Relaxed structures: MgI2 on WS2

In the stack, the two sheets are strained by up to about 3% to share a cell.

The stack (I8Mg4S14W7), relaxed in r2SCAN+rVV10:
33
Lattice="8.3542 0 0 4.1771 7.235 0 0 0 24.1771" pbc="T T F"
S 3.582 0.691 6.994
S 8.952 1.721 6.994
S 5.966 2.757 6.994
S 2.985 3.788 6.995
S 8.355 4.823 6.99
S 5.37 5.857 6.993
S 10.743 6.891 6.994
W 0.001 0 8.564
W 5.372 1.034 8.564
W 2.388 2.066 8.565
W 7.758 3.1 8.561
W 4.773 4.135 8.564
W 10.145 5.167 8.561
W 7.162 6.202 8.559
S 3.584 0.687 10.132
S 8.95 1.723 10.134
S 5.967 2.758 10.133
S 2.982 3.789 10.136
S 8.353 4.822 10.122
S 5.374 5.859 10.13
S 10.742 6.888 10.134
I 2.397 1.377 13.828
I 6.576 1.375 13.828
I 4.485 4.991 13.829
I 8.666 4.995 13.837
Mg 0.307 0.171 15.506
Mg 4.486 0.171 15.508
Mg 2.397 3.789 15.509
Mg 6.573 3.788 15.508
I 4.486 2.582 17.171
I 8.663 2.582 17.172
I 6.575 6.2 17.171
I 10.752 6.2 17.172
